Relaxed structures from a DFT study of these cases:
- an O dangling bond (backed by two Hf) with added H near the interface of amorphous HfO2 on monolayer WSe2
- an O dangling bond (backed by two Hf) near the interface of amorphous HfO2 on monolayer WSe2

They can include metastable forms and reference structures, such as a clean host or a free molecule. Learned potentials proposed many of the starting structures, and made any amorphous part.

A periodic cell (H7Hf50O104Se32W16, charge -1), relaxed in r2SCAN+rVV10:
209
Lattice="13.1978 0 0 0 11.4296 0 0 0 20.1295" pbc="T T T"
Se 8.691 0.664 1.547
Se 7.006 3.512 1.536
Se 10.353 3.512 1.547
Se 8.678 6.405 1.53
Se 2.051 0.651 1.617
Se 5.349 0.686 1.604
Se 11.985 0.667 1.585
Se 0.418 3.513 1.579
Se 3.684 3.482 1.605
Se 2.049 6.382 1.587
Se 5.321 6.379 1.553
Se 11.988 6.375 1.562
Se 0.42 9.24 1.581
Se 3.69 9.284 1.571
Se 7.039 9.269 1.559
Se 10.343 9.251 1.562
W 8.684 2.576 3.199
W 0.402 5.42 3.247
W 3.688 5.411 3.231
W 7.021 5.432 3.179
W 10.327 5.426 3.202
W 2.073 8.296 3.248
W 5.354 8.316 3.192
W 8.682 8.302 3.213
W 11.97 8.275 3.237
W 10.328 11.15 3.24
W 7.04 11.166 3.229
W 2.044 2.554 3.276
W 5.369 2.594 3.253
W 11.967 2.569 3.251
W 0.41 11.132 3.276
W 3.712 11.145 3.282
Se 5.365 6.393 4.821
Se 8.664 6.379 4.846
Se 5.403 0.694 4.929
Se 8.682 0.69 4.896
Se 11.956 0.67 4.93
Se 0.395 3.532 4.931
Se 3.695 3.524 4.916
Se 10.304 3.539 4.886
Se 7.059 3.551 4.857
Se 2.046 6.38 4.894
Se 11.947 6.373 4.909
Se 0.413 9.217 4.926
Se 3.734 9.226 4.92
Se 7.018 9.242 4.872
Se 10.319 9.237 4.904
Se 2.056 0.652 4.954
H 5.795 6.679 7.055
H 2.8 5.698 7.215
O 5.456 3.433 7.261
H 8.493 7.021 7.315
H 0.374 0.356 7.552
O 3.531 6.097 7.705
O 0.133 10.858 7.723
O 0.945 2.083 7.772
O 10.985 2.494 7.83
O 6.125 6.312 7.89
O 8.402 7.715 7.983
Hf 5.961 1.724 8.097
O 2.819 9.388 8.203
O 4.02 0.963 8.28
O 7.966 1.353 8.452
O 13.106 5.042 8.491
Hf 12.693 3.166 8.631
O 1.05 7.671 8.556
Hf 4.997 4.704 8.729
O 11.944 8.637 8.91
O 6.027 11.135 8.937
O 10.688 6.39 9.027
Hf 2.394 1.89 9.092
O 3.168 3.799 9.127
Hf 2.996 7.521 9.14
Hf 0.654 9.65 9.129
Hf 10.013 8.257 9.304
O 5.006 8.522 9.341
Hf 4.072 10.482 9.294
Hf 9.928 2.016 9.364
Hf 6.837 7.471 9.479
O 8.776 3.745 9.604
Hf 12.74 6.692 9.57
O 5.811 2.901 9.704
O 9.869 11.213 9.715
O 8.108 9.193 9.838
O 2.095 11.404 9.821
Hf 7.807 11.22 9.879
O 0.842 2.915 10.239
O 6.498 5.467 10.18
O 4.088 6.031 10.219
O 11.753 1.331 10.286
O 11.303 3.638 10.329
Hf 9.927 5.183 10.604
O 1.649 6.241 10.608
O 2.252 9.043 10.635
O 8.786 7.022 10.7
O 13.047 10.568 10.944
Hf 7.301 3.334 11.025
Hf 2.37 4.355 11.009
O 8.38 1.451 11.087
O 3.188 2.135 11.12
O 13.13 8.019 11.199
O 10.488 8.979 11.204
O 11.577 6.067 11.396
O 4.28 10.768 11.355
Hf 11.152 11.102 11.356
O 6.395 7.835 11.573
O 7.059 10.496 11.681
Hf 12.643 2.637 11.824
Hf 5.226 6.067 11.911
Hf 1.69 10.974 11.859
O 8.855 4.349 12.12
Hf 1.724 7.731 12.149
Hf 8.44 8.726 12.065
O 6.275 1.909 12.28
Hf 4.374 1.294 12.434
O 0.885 4.227 12.386
O 3.755 4.687 12.401
O 3.833 7.801 12.42
O 6.333 4.444 12.519
Hf 5.273 9.364 12.603
O 0.752 1.231 12.666
Hf 11.697 7.656 12.672
O 11.244 1.242 12.755
O 9.369 10.664 12.865
Hf 7.632 0.526 13.114
O 1.365 9.473 13.198
O 11.787 3.718 13.339
O 2.943 0.161 13.366
O 9.727 7.983 13.442
O 0.44 7.082 13.607
O 5.605 11.303 13.615
O 7.127 8.92 13.701
O 11.881 9.504 13.696
O 8.54 2.259 13.788
Hf 7.833 4.236 13.945
O 3.676 2.477 13.991
Hf 0.046 5.05 14.145
O 7.949 6.233 14.092
O 5.199 6.309 14.089
O 11.443 6.198 14.172
Hf 10.52 2.434 14.256
Hf 1.863 1.518 14.49
Hf 4.251 4.363 14.458
O 2.646 5.607 14.597
O 4.762 9.008 14.617
O 0.688 3.12 14.847
Hf 10.187 10.106 14.8
O 6.223 3.898 15.081
O 9.6 4.275 15.128
Hf 9.727 6.525 15.137
Hf 6.6 7.539 15.115
Hf 0.293 9.364 15.126
O 7.74 11.317 15.083
O 10.196 0.711 15.319
Hf 3.454 7.296 15.313
O 1.209 11.225 15.461
Hf 5.626 10.732 15.554
O 10.02 8.414 15.893
O 2.01 8.571 15.893
O 11.905 10.367 16.013
O 11.509 2.629 16.098
O 13.193 5.2 16.154
O 7.919 6.808 16.435
O 2.287 2.062 16.486
O 4.21 3.948 16.523
O 5.16 7.167 16.462
O 6.081 1.118 16.602
O 6.678 9.351 16.579
O 12.648 8.011 16.731
O 4.007 11.052 16.802
Hf 8.312 0.805 16.907
O 8.126 2.888 16.86
Hf 0.244 3.244 16.92
Hf 6.197 3.434 17.092
O 10.207 5.875 17.073
O 2.951 6.535 17.093
Hf 11.396 0.606 17.163
O 9.624 10.637 17.15
Hf 10.103 3.758 17.256
Hf 1.94 0.129 17.416
O 0.084 1.206 17.617
Hf 10.817 8.91 17.744
Hf 12.356 6.199 17.857
O 9.968 1.729 18.001
Hf 1.864 7.994 18.042
Hf 3.224 3.094 18.092
O 6.461 5.138 18.08
O 11.907 4.141 18.151
Hf 8.164 6.447 18.324
Hf 4.695 6.554 18.329
O 1.31 9.949 18.303
Hf 5.096 0.488 18.403
O 1.437 3.763 18.394
O 7.358 0.084 18.512
Hf 7.094 9.452 18.539
O 8.879 8.379 18.572
O 5.249 2.563 18.655
O 11.733 10.546 18.695
O 3.124 1.109 18.792
O 9.028 4.594 18.931
O 0.757 6.655 18.896
O 6.49 7.515 18.928
H 12.684 10.4 18.881
O 11.268 7.446 18.951
O 3.687 4.917 19.159
O 3.497 7.878 19.159
O 5.336 10.143 19.187
H 2.777 5.235 19.311
H 8.486 3.995 19.462

A periodic cell (H7Hf50O104Se32W16, charge +1), relaxed in r2SCAN+rVV10:
209
Lattice="13.1978 0 0 0 11.4296 0 0 0 20.1295" pbc="T T T"
Se 8.688 0.63 1.536
Se 7.006 3.468 1.527
Se 10.354 3.48 1.525
Se 5.331 6.339 1.539
Se 11.976 6.339 1.539
Se 8.674 6.372 1.535
Se 3.688 9.238 1.539
Se 10.345 9.214 1.536
Se 2.051 0.603 1.583
Se 11.972 0.628 1.565
Se 5.364 0.652 1.586
Se 3.684 3.447 1.59
Se 0.42 3.476 1.568
Se 2.054 6.33 1.556
Se 0.417 9.202 1.566
Se 7.038 9.223 1.554
W 11.969 2.531 3.236
W 5.354 2.562 3.242
W 8.699 2.551 3.188
W 0.396 5.406 3.222
W 3.705 5.378 3.216
W 7.014 5.377 3.174
W 10.32 5.382 3.191
W 2.072 8.223 3.218
W 11.967 8.231 3.219
W 5.332 8.284 3.171
W 8.705 8.282 3.204
W 3.732 11.111 3.249
W 7.032 11.115 3.217
W 10.318 11.1 3.225
W 2.044 2.486 3.253
W 0.403 11.111 3.252
Se 8.663 6.346 4.833
Se 5.366 6.356 4.811
Se 2.061 0.602 4.935
Se 11.954 0.631 4.913
Se 5.399 0.653 4.911
Se 8.679 0.653 4.877
Se 0.405 3.495 4.898
Se 3.692 3.487 4.903
Se 7.051 3.504 4.851
Se 10.31 3.501 4.883
Se 2.048 6.336 4.885
Se 11.945 6.334 4.896
Se 0.419 9.18 4.894
Se 3.721 9.188 4.894
Se 7.014 9.198 4.859
Se 10.329 9.203 4.902
H 5.681 6.786 7.106
O 5.464 3.444 7.241
H 2.702 5.593 7.423
H 8.505 6.96 7.375
H 0.379 0.358 7.555
O 3.493 6.086 7.686
O 0.148 10.847 7.67
O 0.94 2.098 7.754
O 10.986 2.505 7.818
O 6.078 6.36 7.876
O 8.405 7.701 7.987
Hf 5.956 1.746 8.132
O 2.835 9.391 8.179
O 4.014 0.976 8.258
O 7.962 1.364 8.443
O 13.11 5.056 8.462
O 1.048 7.687 8.547
Hf 12.69 3.183 8.637
Hf 4.991 4.728 8.723
O 11.943 8.649 8.906
O 6.021 11.154 8.943
O 10.691 6.398 9.027
Hf 2.389 1.903 9.086
O 3.165 3.812 9.109
Hf 2.994 7.538 9.147
Hf 0.647 9.662 9.12
Hf 10.014 8.264 9.319
O 5 8.532 9.345
Hf 4.065 10.494 9.29
Hf 9.932 2.028 9.364
Hf 6.834 7.487 9.489
O 8.78 3.757 9.601
Hf 12.744 6.699 9.569
O 5.8 2.933 9.708
O 9.871 11.225 9.713
O 8.109 9.202 9.83
O 2.089 11.411 9.801
Hf 7.81 11.229 9.879
O 0.844 2.93 10.235
O 6.499 5.49 10.158
O 4.079 6.025 10.218
O 11.754 1.347 10.284
O 11.31 3.654 10.322
Hf 9.931 5.195 10.608
O 1.644 6.251 10.599
O 2.253 9.048 10.616
O 8.794 7.035 10.716
O 13.052 10.581 10.933
Hf 7.311 3.345 11.027
Hf 2.373 4.367 11.009
O 8.383 1.463 11.081
O 3.189 2.141 11.107
O 13.129 8.031 11.197
O 10.49 8.99 11.212
O 11.581 6.078 11.399
O 4.264 10.779 11.353
Hf 11.158 11.114 11.355
O 6.394 7.846 11.574
O 7.062 10.505 11.679
Hf 12.647 2.652 11.828
Hf 5.223 6.076 11.909
Hf 1.699 10.992 11.851
O 8.864 4.346 12.122
Hf 1.719 7.744 12.146
Hf 8.441 8.74 12.075
O 6.28 1.923 12.278
Hf 4.375 1.311 12.434
O 0.89 4.242 12.39
O 3.756 4.693 12.406
O 3.829 7.808 12.411
O 6.346 4.465 12.511
Hf 5.265 9.375 12.595
O 0.757 1.246 12.666
Hf 11.698 7.665 12.674
O 11.249 1.252 12.755
O 9.368 10.674 12.87
Hf 7.635 0.536 13.114
O 1.374 9.491 13.191
O 2.946 0.175 13.367
O 11.798 3.723 13.355
O 9.731 8.015 13.468
O 0.444 7.104 13.619
O 5.603 11.315 13.606
O 7.121 8.931 13.704
O 11.891 9.519 13.694
O 8.545 2.264 13.799
Hf 7.837 4.242 13.944
O 3.673 2.489 13.994
O 7.957 6.241 14.092
O 5.195 6.317 14.085
Hf 0.055 5.061 14.157
O 11.447 6.209 14.177
Hf 10.527 2.433 14.26
Hf 1.865 1.525 14.491
Hf 4.244 4.375 14.462
O 2.64 5.621 14.609
O 4.755 9.017 14.612
Hf 10.2 10.091 14.796
O 0.701 3.136 14.866
O 6.222 3.907 15.08
O 9.603 4.282 15.142
Hf 9.733 6.529 15.143
Hf 6.594 7.54 15.099
Hf 0.306 9.376 15.115
O 7.728 11.324 15.088
O 10.199 0.703 15.327
Hf 3.448 7.313 15.316
Hf 5.625 10.742 15.54
O 1.214 11.227 15.467
O 10.043 8.409 15.913
O 2.008 8.587 15.914
O 11.913 10.352 16.028
O 11.512 2.627 16.111
O 13.182 5.206 16.176
O 7.915 6.827 16.432
O 2.295 2.053 16.497
O 4.209 3.957 16.533
O 5.154 7.168 16.458
O 6.076 1.133 16.602
O 6.663 9.355 16.577
O 12.675 8.013 16.79
O 4.02 11.039 16.823
Hf 8.32 0.805 16.9
O 8.129 2.891 16.877
Hf 0.243 3.246 16.931
Hf 6.194 3.423 17.082
O 10.196 5.882 17.1
O 2.943 6.548 17.107
Hf 11.4 0.602 17.166
O 9.627 10.632 17.173
Hf 10.104 3.755 17.261
Hf 1.943 0.122 17.422
O 0.09 1.202 17.627
Hf 10.826 8.912 17.758
Hf 12.35 6.196 17.882
O 9.973 1.726 18.011
Hf 3.225 3.082 18.088
O 6.457 5.133 18.086
Hf 1.838 7.993 18.052
O 11.903 4.14 18.176
Hf 8.161 6.441 18.305
Hf 4.691 6.544 18.316
Hf 5.105 0.484 18.398
O 1.441 3.754 18.414
O 1.328 9.954 18.355
O 7.354 0.077 18.502
Hf 7.099 9.443 18.514
O 8.872 8.377 18.603
O 5.25 2.554 18.667
O 11.75 10.544 18.715
O 3.128 1.101 18.811
O 0.749 6.65 18.946
O 6.479 7.514 18.936
H 12.71 10.396 18.858
O 9.016 4.587 18.953
O 11.264 7.449 18.991
O 3.685 4.91 19.173
O 3.482 7.853 19.192
H 2.765 5.225 19.268
O 5.365 10.162 19.268
H 8.411 3.973 19.388

A periodic cell (H7Hf50O104Se32W16, net moment 1 μB), relaxed in r2SCAN+rVV10:
209
Lattice="13.1978 0 0 0 11.4296 0 0 0 20.1295" pbc="T T T"
Se 8.689 0.656 1.535
Se 7.01 3.502 1.529
Se 10.354 3.505 1.544
Se 8.677 6.397 1.527
Se 2.056 0.645 1.603
Se 5.353 0.677 1.606
Se 11.986 0.654 1.58
Se 0.418 3.506 1.569
Se 3.69 3.472 1.597
Se 2.057 6.376 1.574
Se 5.325 6.368 1.553
Se 11.99 6.362 1.552
Se 0.419 9.233 1.573
Se 10.344 9.242 1.557
Se 3.695 9.269 1.554
Se 7.044 9.258 1.554
W 8.687 2.564 3.195
W 11.973 2.555 3.245
W 0.417 5.419 3.238
W 3.686 5.392 3.227
W 7.025 5.417 3.178
W 10.321 5.424 3.198
W 2.069 8.287 3.241
W 5.357 8.315 3.185
W 8.689 8.292 3.211
W 11.973 8.257 3.23
W 10.317 11.145 3.234
W 7.047 11.152 3.225
W 2.039 2.548 3.268
W 5.375 2.595 3.252
W 0.427 11.13 3.27
W 3.708 11.123 3.272
Se 5.364 6.382 4.812
Se 8.664 6.37 4.849
Se 5.401 0.68 4.915
Se 8.681 0.681 4.897
Se 11.96 0.657 4.923
Se 0.398 3.525 4.924
Se 3.698 3.512 4.917
Se 7.062 3.541 4.862
Se 10.308 3.53 4.881
Se 2.052 6.375 4.895
Se 11.953 6.36 4.903
Se 0.414 9.209 4.92
Se 3.733 9.213 4.917
Se 7.022 9.232 4.873
Se 10.324 9.23 4.898
Se 2.062 0.647 4.951
H 5.732 6.736 7.073
O 5.465 3.438 7.252
H 2.727 5.619 7.364
H 8.502 6.979 7.35
H 0.376 0.358 7.557
O 3.505 6.087 7.698
O 0.142 10.853 7.697
O 0.941 2.089 7.762
O 10.985 2.501 7.822
O 6.093 6.342 7.879
O 8.405 7.701 7.986
Hf 5.957 1.736 8.119
O 2.825 9.388 8.193
O 4.017 0.968 8.271
O 7.963 1.359 8.448
O 13.111 5.048 8.474
Hf 12.691 3.174 8.634
O 1.049 7.679 8.551
Hf 4.994 4.718 8.723
O 11.945 8.641 8.908
O 6.025 11.141 8.938
O 10.691 6.391 9.027
Hf 2.39 1.896 9.089
O 3.167 3.803 9.11
Hf 2.994 7.527 9.149
Hf 0.651 9.655 9.125
Hf 10.015 8.258 9.312
O 4.997 8.521 9.347
Hf 4.068 10.488 9.292
Hf 9.932 2.022 9.362
Hf 6.835 7.479 9.482
O 8.779 3.751 9.602
Hf 12.744 6.694 9.57
O 5.806 2.919 9.709
O 9.871 11.221 9.712
O 8.111 9.197 9.83
O 2.093 11.407 9.812
Hf 7.809 11.223 9.878
O 0.845 2.925 10.235
O 6.497 5.487 10.161
O 4.074 6.012 10.225
O 11.757 1.341 10.279
O 11.308 3.646 10.324
Hf 9.931 5.189 10.608
O 1.644 6.248 10.602
O 2.251 9.045 10.627
O 8.793 7.028 10.71
O 13.049 10.574 10.938
Hf 7.31 3.335 11.026
Hf 2.38 4.362 11.006
O 8.382 1.455 11.084
O 3.19 2.143 11.112
O 13.129 8.025 11.199
O 10.489 8.986 11.207
O 11.581 6.073 11.398
O 4.273 10.774 11.353
Hf 11.155 11.11 11.353
O 6.395 7.84 11.572
O 7.061 10.499 11.677
Hf 12.649 2.647 11.824
Hf 5.225 6.07 11.91
Hf 1.693 10.981 11.856
O 8.865 4.342 12.122
Hf 1.72 7.737 12.15
Hf 8.441 8.733 12.069
O 6.277 1.916 12.28
Hf 4.374 1.304 12.433
O 0.892 4.238 12.385
O 3.76 4.683 12.406
O 3.831 7.803 12.411
O 6.347 4.458 12.507
Hf 5.269 9.369 12.596
O 0.754 1.238 12.665
O 11.245 1.252 12.748
Hf 11.697 7.662 12.674
O 9.369 10.669 12.865
Hf 7.634 0.53 13.113
O 1.37 9.481 13.195
O 11.798 3.722 13.347
O 2.944 0.168 13.364
O 9.728 8 13.454
O 0.44 7.099 13.617
O 5.605 11.308 13.608
O 7.123 8.925 13.7
O 11.885 9.513 13.696
O 8.541 2.26 13.794
Hf 7.834 4.237 13.944
O 3.674 2.481 13.994
Hf 0.054 5.057 14.15
O 7.953 6.236 14.089
O 5.196 6.31 14.085
O 11.445 6.203 14.172
Hf 10.524 2.435 14.254
Hf 1.863 1.52 14.491
Hf 4.241 4.369 14.462
O 2.637 5.617 14.596
O 4.757 9.012 14.611
Hf 10.19 10.098 14.798
O 0.698 3.129 14.855
O 6.218 3.902 15.075
O 9.601 4.278 15.133
Hf 9.73 6.525 15.138
Hf 6.596 7.538 15.104
Hf 0.296 9.364 15.122
O 7.737 11.318 15.083
O 10.205 0.706 15.315
Hf 3.45 7.305 15.312
Hf 5.625 10.736 15.544
O 1.208 11.225 15.463
O 10.031 8.409 15.902
O 2.011 8.581 15.903
O 11.907 10.353 16.024
O 11.511 2.629 16.102
O 13.188 5.202 16.164
O 7.915 6.815 16.43
O 2.29 2.057 16.491
O 4.206 3.953 16.528
O 5.156 7.169 16.457
O 6.079 1.123 16.598
O 6.67 9.352 16.574
O 12.662 8.009 16.755
O 4.012 11.044 16.808
Hf 8.314 0.805 16.901
O 8.126 2.891 16.865
Hf 0.243 3.246 16.924
Hf 6.194 3.428 17.084
O 10.2 5.878 17.085
O 2.946 6.538 17.095
Hf 11.398 0.605 17.159
O 9.623 10.635 17.151
Hf 10.103 3.756 17.256
Hf 1.939 0.123 17.417
O 0.086 1.203 17.62
Hf 10.822 8.912 17.747
Hf 12.354 6.198 17.867
O 9.968 1.726 18.001
Hf 1.854 7.991 18.045
Hf 3.223 3.086 18.09
O 6.459 5.134 18.079
O 11.904 4.141 18.161
Hf 8.162 6.444 18.31
Hf 4.691 6.548 18.318
O 1.317 9.949 18.328
Hf 5.098 0.484 18.396
O 1.437 3.755 18.405
O 7.357 0.08 18.504
Hf 7.096 9.446 18.522
O 8.876 8.378 18.584
O 5.249 2.557 18.658
O 11.734 10.549 18.705
O 3.125 1.102 18.799
O 9.021 4.59 18.94
O 0.755 6.651 18.917
O 6.485 7.513 18.929
H 12.689 10.403 18.872
O 11.268 7.45 18.968
O 3.683 4.913 19.165
O 3.492 7.867 19.169
O 5.351 10.153 19.223
H 2.767 5.232 19.285
H 8.443 3.983 19.42

A periodic cell (H7Hf50O104Se32W16, charge -1), relaxed in HSE06+D3(BJ):
209
Lattice="13.1978 0 0 0 11.4296 0 0 0 20.1295" pbc="T T T"
Se 7.008 3.519 1.548
Se 8.678 6.408 1.545
Se 2.055 0.657 1.62
Se 5.35 0.693 1.615
Se 8.69 0.67 1.554
Se 11.986 0.671 1.587
Se 0.421 3.518 1.584
Se 3.689 3.491 1.613
Se 10.353 3.518 1.556
Se 2.051 6.386 1.596
Se 5.324 6.384 1.569
Se 11.989 6.38 1.568
Se 0.424 9.245 1.588
Se 3.692 9.287 1.579
Se 7.04 9.272 1.572
Se 10.342 9.255 1.571
W 5.37 2.6 3.247
W 8.684 2.581 3.194
W 11.969 2.573 3.24
W 0.404 5.425 3.239
W 3.691 5.417 3.228
W 7.022 5.437 3.179
W 10.329 5.431 3.197
W 2.076 8.3 3.242
W 5.355 8.321 3.19
W 8.683 8.306 3.209
W 11.972 8.28 3.229
W 7.041 11.171 3.222
W 10.328 11.155 3.23
W 2.048 2.56 3.266
W 0.413 11.139 3.264
W 3.712 11.15 3.274
Se 7.059 3.554 4.842
Se 5.368 6.4 4.807
Se 8.668 6.383 4.831
Se 2.056 0.659 4.928
Se 5.402 0.698 4.903
Se 8.683 0.694 4.873
Se 11.958 0.674 4.904
Se 0.398 3.535 4.905
Se 3.696 3.528 4.895
Se 10.307 3.542 4.865
Se 2.048 6.383 4.875
Se 11.95 6.378 4.886
Se 0.415 9.224 4.902
Se 3.733 9.232 4.9
Se 7.02 9.249 4.854
Se 10.322 9.244 4.881
H 5.815 6.647 7.049
H 2.826 5.74 7.16
O 5.44 3.432 7.264
H 8.486 7.032 7.312
H 0.369 0.349 7.559
O 3.531 6.106 7.702
O 0.139 10.852 7.723
O 0.942 2.088 7.783
O 10.98 2.496 7.835
O 6.132 6.3 7.891
O 8.394 7.72 7.98
Hf 5.95 1.728 8.097
O 2.805 9.392 8.218
O 4.013 0.965 8.29
O 7.954 1.349 8.448
O 13.089 5.044 8.491
Hf 12.685 3.172 8.629
O 1.045 7.67 8.567
Hf 4.986 4.706 8.733
O 11.935 8.624 8.912
O 6.019 11.145 8.933
O 10.675 6.386 9.024
Hf 2.388 1.894 9.101
O 3.159 3.805 9.146
Hf 2.995 7.523 9.133
Hf 0.648 9.643 9.128
Hf 10 8.249 9.306
O 5 8.531 9.323
Hf 4.069 10.485 9.298
Hf 9.914 2.017 9.357
Hf 6.825 7.473 9.478
O 8.765 3.737 9.61
Hf 12.729 6.691 9.57
O 5.81 2.908 9.698
O 9.852 11.22 9.714
O 8.1 9.192 9.834
O 2.098 11.409 9.845
Hf 7.796 11.22 9.875
O 0.826 2.908 10.241
O 6.487 5.467 10.189
O 4.102 6.061 10.205
O 11.725 1.332 10.297
O 11.292 3.636 10.325
Hf 9.918 5.18 10.593
O 1.655 6.231 10.619
O 2.24 9.044 10.644
O 8.781 7.027 10.692
O 13.025 10.566 10.938
Hf 7.289 3.331 11.032
Hf 2.354 4.337 11.028
O 8.365 1.448 11.08
O 3.184 2.154 11.126
O 13.126 8.009 11.2
O 10.475 8.986 11.203
O 4.31 10.763 11.35
O 11.558 6.073 11.385
Hf 11.13 11.104 11.354
O 6.388 7.84 11.565
O 7.076 10.492 11.689
Hf 12.627 2.619 11.825
Hf 5.22 6.073 11.912
Hf 1.652 10.956 11.867
O 8.829 4.363 12.107
Hf 1.722 7.719 12.144
Hf 8.442 8.727 12.067
O 6.267 1.898 12.277
Hf 4.367 1.279 12.423
O 0.869 4.197 12.396
O 3.746 4.708 12.399
O 3.832 7.806 12.433
O 6.312 4.436 12.533
Hf 5.279 9.361 12.614
O 0.734 1.217 12.673
Hf 11.698 7.644 12.675
O 11.239 1.229 12.765
O 9.372 10.66 12.88
Hf 7.627 0.526 13.116
O 1.352 9.453 13.21
O 2.926 0.162 13.341
O 11.765 3.702 13.329
O 9.729 7.981 13.442
O 0.445 7.017 13.569
O 5.598 11.298 13.618
O 7.126 8.912 13.695
O 11.893 9.47 13.72
O 8.54 2.264 13.769
Hf 7.838 4.243 13.939
O 3.675 2.472 13.979
Hf 0.011 5.023 14.137
O 7.955 6.232 14.109
O 5.218 6.316 14.09
O 11.433 6.191 14.166
Hf 10.51 2.423 14.264
Hf 4.286 4.353 14.446
Hf 1.864 1.524 14.483
O 2.705 5.591 14.631
O 4.778 9.006 14.629
Hf 10.212 10.101 14.802
O 0.668 3.103 14.852
O 6.247 3.895 15.092
O 9.594 4.264 15.127
Hf 9.727 6.527 15.144
Hf 6.606 7.546 15.123
Hf 0.307 9.375 15.142
O 7.72 11.333 15.086
O 10.182 0.708 15.329
Hf 3.475 7.287 15.324
O 1.236 11.226 15.464
Hf 5.632 10.74 15.562
O 10.031 8.417 15.894
O 2.007 8.546 15.896
O 11.921 10.393 15.998
O 11.498 2.623 16.106
O 13.181 5.191 16.146
O 7.933 6.831 16.441
O 2.291 2.062 16.478
O 4.237 3.929 16.518
O 5.176 7.16 16.47
O 6.094 1.117 16.623
O 6.674 9.364 16.594
O 12.633 8.022 16.736
O 4.023 11.063 16.816
Hf 8.318 0.798 16.914
O 8.136 2.876 16.875
Hf 0.239 3.245 16.924
Hf 6.212 3.435 17.1
O 10.203 5.86 17.067
O 2.975 6.548 17.113
O 9.642 10.636 17.15
Hf 11.397 0.602 17.17
Hf 10.103 3.749 17.27
Hf 1.95 0.144 17.417
O 0.087 1.209 17.612
Hf 12.36 6.205 17.85
Hf 10.811 8.905 17.752
O 9.972 1.721 18.009
Hf 3.234 3.099 18.082
O 11.91 4.144 18.149
O 6.476 5.144 18.077
Hf 1.884 7.999 18.055
Hf 8.169 6.454 18.326
Hf 4.706 6.554 18.34
O 1.327 9.954 18.289
Hf 5.109 0.495 18.414
O 1.449 3.765 18.379
O 7.371 0.071 18.519
O 8.874 8.387 18.585
Hf 7.085 9.449 18.556
O 5.255 2.566 18.657
O 11.757 10.532 18.686
O 3.135 1.123 18.788
H 12.708 10.382 18.842
O 9.031 4.602 18.942
O 0.753 6.674 18.887
O 11.251 7.428 18.941
O 6.498 7.509 18.945
O 3.7 4.911 19.163
O 3.51 7.873 19.176
O 5.345 10.158 19.211
H 2.795 5.228 19.317
H 8.496 4.016 19.484
